Relaxed point defects in ZnBeS2 (I-42d)

Each is one defect in a periodic cell, named by the atoms that it adds and removes. Nearby atoms may have rearranged, and its site needn't be the most stable one. Unless it was free, the lattice is the bulk crystal's, which may come from another functional.

P in place of one S atom (Be12PS23Zn12, charge +1), relaxed in r2SCAN+rVV10:
48
Lattice="2.5684 -7.7051 -5.0461 2.5684 7.7051 -5.0461 7.7051 -2.5684 5.0461" pbc="T T T"
Zn 5.132 -2.576 -7.583
Zn 5.034 2.66 -7.366
Be 7.659 0.037 -7.223
S 3.878 -4.063 -6.315
S 3.863 1.059 -6.305
S 6.39 -1.181 -6.218
Be 5.249 -5.184 -5.134
Zn 2.599 -2.594 -5.076
Zn 7.711 -2.604 -4.985
Be 10.287 -0.055 -5.012
Be 5.129 -0.037 -5.008
Zn 7.695 2.565 -5.05
Zn 2.577 7.67 -5.045
P 4.371 -6.791 -3.978
S 6.247 -3.893 -3.777
S 11.374 -3.885 -3.808
S 4.011 -1.308 -3.782
S 9.169 -1.31 -3.765
S 6.272 1.269 -3.816
S 4.036 3.904 -3.841
Be 5.145 -2.575 -2.552
Be 5.176 2.599 -2.637
Zn 7.707 -5.15 -2.525
Be 10.275 -2.611 -2.541
Zn 2.565 0.002 -2.55
Zn 7.695 -0.024 -2.52
Zn 7.968 4.921 -2.304
S 1.203 -1.481 -1.397
S 3.924 1.503 -1.41
S 9.004 -8.803 -1.28
S 9.001 -3.702 -1.269
S 6.394 -1.467 -1.25
S 8.985 1.441 -1.297
S 6.404 3.688 -1.287
S 6.481 -6.584 -1.17
S 3.868 -3.633 -1.232
Be 2.437 -2.491 -0.093
Zn 5.153 0.083 -0.077
Be 7.73 -2.561 -0.035
Zn 10.275 0.005 -0.014
Be 7.701 2.54 -0.016
S 3.254 -0.804 1.056
S 8.873 -6.485 1.238
S 6.615 -3.875 1.2
S 8.823 -1.285 1.232
S 6.59 1.279 1.254
Be 7.694 -5.205 2.447
Be 7.734 -0.002 2.49

P in place of one S atom (Be12PS23Zn12, charge +3), loosely relaxed in r2SCAN+rVV10:
48
Lattice="2.5684 -7.7051 -5.0461 2.5684 7.7051 -5.0461 7.7051 -2.5684 5.0461" pbc="T T T"
Zn 5.159 -2.553 -7.629
Zn 5.089 2.63 -7.367
Be 7.804 0.004 -7.325
S 3.789 -3.968 -6.46
S 6.396 -1.111 -6.299
S 3.871 1.063 -6.287
Be 5.081 -5.18 -5.48
Zn 7.969 -2.356 -5.261
Be 5.14 -0.018 -4.975
Zn 7.722 2.574 -4.957
Be 5.087 5.206 -4.958
Be 10.335 -0.012 -4.918
S 11.391 -3.827 -3.795
S 4.035 -1.368 -3.815
S 6.264 1.266 -3.78
S 4.019 3.869 -3.801
S 9.179 -1.281 -3.715
P 4.421 -5.996 -3.627
S 5.81 -4.375 -3.638
Zn 2.559 -0.026 -2.642
Be 5.145 2.58 -2.591
Zn 7.761 -5.265 -2.48
Be 10.271 -2.592 -2.495
Zn 7.677 0.004 -2.482
Be 10.289 2.588 -2.474
Be 4.999 -2.596 -2.43
S 3.882 1.409 -1.428
S 8.986 -8.745 -1.286
S 8.954 -3.712 -1.314
S 6.4 -1.529 -1.317
S 1.319 -1.408 -1.257
S 9.001 1.464 -1.274
S 6.428 3.689 -1.305
S 6.493 -6.605 -1.098
S 3.824 -3.641 -1.101
Zn 10.072 5.014 -0.231
Zn 5.128 -0.008 -0.1
Zn 10.259 -5.145 -0.04
Be 7.694 -2.589 -0.027
Zn 10.275 0.015 -0.008
Be 7.717 2.576 -0.011
S 8.809 -1.293 1.19
S 6.564 1.273 1.158
S 8.894 -6.423 1.309
S 6.621 -3.833 1.28
S 3.633 -1.139 1.276
Be 7.693 0.011 2.416
Zn 5.146 -2.519 2.49

P in place of one S atom (Be12PS23Zn12, atomic moments summing to 0.6 μB), loosely relaxed in r2SCAN+rVV10:
48
Lattice="2.5684 -7.7051 -5.0461 2.5684 7.7051 -5.0461 7.7051 -2.5684 5.0461" pbc="T T T"
Zn 5.137 -2.552 -7.582
Be 7.71 0.024 -7.459
Zn 5.114 2.512 -7.528
S 3.855 -4.011 -6.33
S 6.421 -1.124 -6.284
S 3.837 1.072 -6.285
Be 5.171 -5.129 -5.085
Zn 2.576 -2.574 -5.053
Zn 7.72 -2.57 -5.038
Be 5.137 -0.022 -5.027
P 4.091 -6.451 -3.837
S 11.37 -3.861 -3.799
S 6.268 -3.845 -3.789
S 4.02 -1.293 -3.775
S 9.173 -1.286 -3.78
S 6.253 1.283 -3.792
S 4.026 3.865 -3.803
Zn 7.706 -5.138 -2.531
Be 5.144 -2.577 -2.532
Be 10.265 -2.591 -2.527
Zn 2.565 0.004 -2.527
Zn 7.707 -0.003 -2.529
Be 5.145 2.578 -2.549
S 8.965 -8.804 -1.299
S 3.854 -3.691 -1.274
S 8.985 -3.686 -1.258
S 6.418 -1.458 -1.263
S 1.264 -1.441 -1.264
S 3.878 1.465 -1.302
S 8.991 1.456 -1.271
S 6.42 3.691 -1.28
S 6.459 -6.586 -1.22
Zn 10.251 -10.216 0.027
Be 7.727 -7.713 0.015
Zn 5.142 -5.136 -0.002
Be 2.546 -2.558 -0.019
Be 7.705 -2.568 -0.005
Zn 5.138 0.012 -0.015
Zn 10.273 0.005 -0.002
Be 7.701 2.57 -0.012
S 3.642 -1.243 1.244
S 6.589 1.291 1.246
S 8.844 -6.435 1.272
S 6.595 -3.85 1.256
S 8.815 -1.28 1.254
Be 7.712 -5.137 2.529
Zn 5.127 -2.557 2.506
Be 7.703 0.01 2.513

P in place of one S atom (Be12PS23Zn12, charge +2, atomic moments summing to 0.6 μB), relaxed in r2SCAN+rVV10:
48
Lattice="2.5684 -7.7051 -5.0461 2.5684 7.7051 -5.0461 7.7051 -2.5684 5.0461" pbc="T T T"
Zn 5.159 -2.545 -7.624
Be 7.806 0.033 -7.378
Zn 5.106 2.625 -7.395
S 3.792 -3.97 -6.452
S 6.404 -1.096 -6.307
S 3.864 1.072 -6.289
Be 5.083 -5.176 -5.469
Zn 7.963 -2.349 -5.274
Be 5.138 -0.013 -4.997
Zn 7.721 2.577 -4.962
Be 5.099 5.193 -4.963
Be 10.333 -0.002 -4.936
S 11.385 -3.832 -3.792
S 4.038 -1.357 -3.812
S 6.259 1.267 -3.778
S 4.016 3.865 -3.793
S 9.177 -1.275 -3.722
P 4.417 -5.988 -3.621
S 5.825 -4.348 -3.632
Zn 2.559 -0.024 -2.636
Be 5.142 2.574 -2.589
Zn 7.75 -5.247 -2.483
Be 10.273 -2.587 -2.507
Zn 7.678 0.004 -2.482
Be 5.008 -2.61 -2.447
S 3.883 1.408 -1.408
S 8.993 -8.753 -1.273
S 8.961 -3.704 -1.306
S 6.395 -1.524 -1.311
S 1.32 -1.418 -1.254
S 9 1.466 -1.268
S 6.42 3.674 -1.286
S 6.489 -6.601 -1.106
S 3.822 -3.64 -1.108
Zn 10.082 5.01 -0.227
Zn 5.119 -0.026 -0.075
Zn 10.259 -5.14 -0.035
Be 7.69 -2.59 -0.033
Zn 10.276 0.008 -0.013
Be 7.715 2.564 -0.013
S 8.804 -1.295 1.197
S 6.561 1.273 1.176
S 8.882 -6.417 1.31
S 6.617 -3.832 1.289
S 3.647 -1.183 1.295
Be 7.69 0.005 2.42
Zn 5.142 -2.532 2.499
Be 7.722 -5.126 2.551
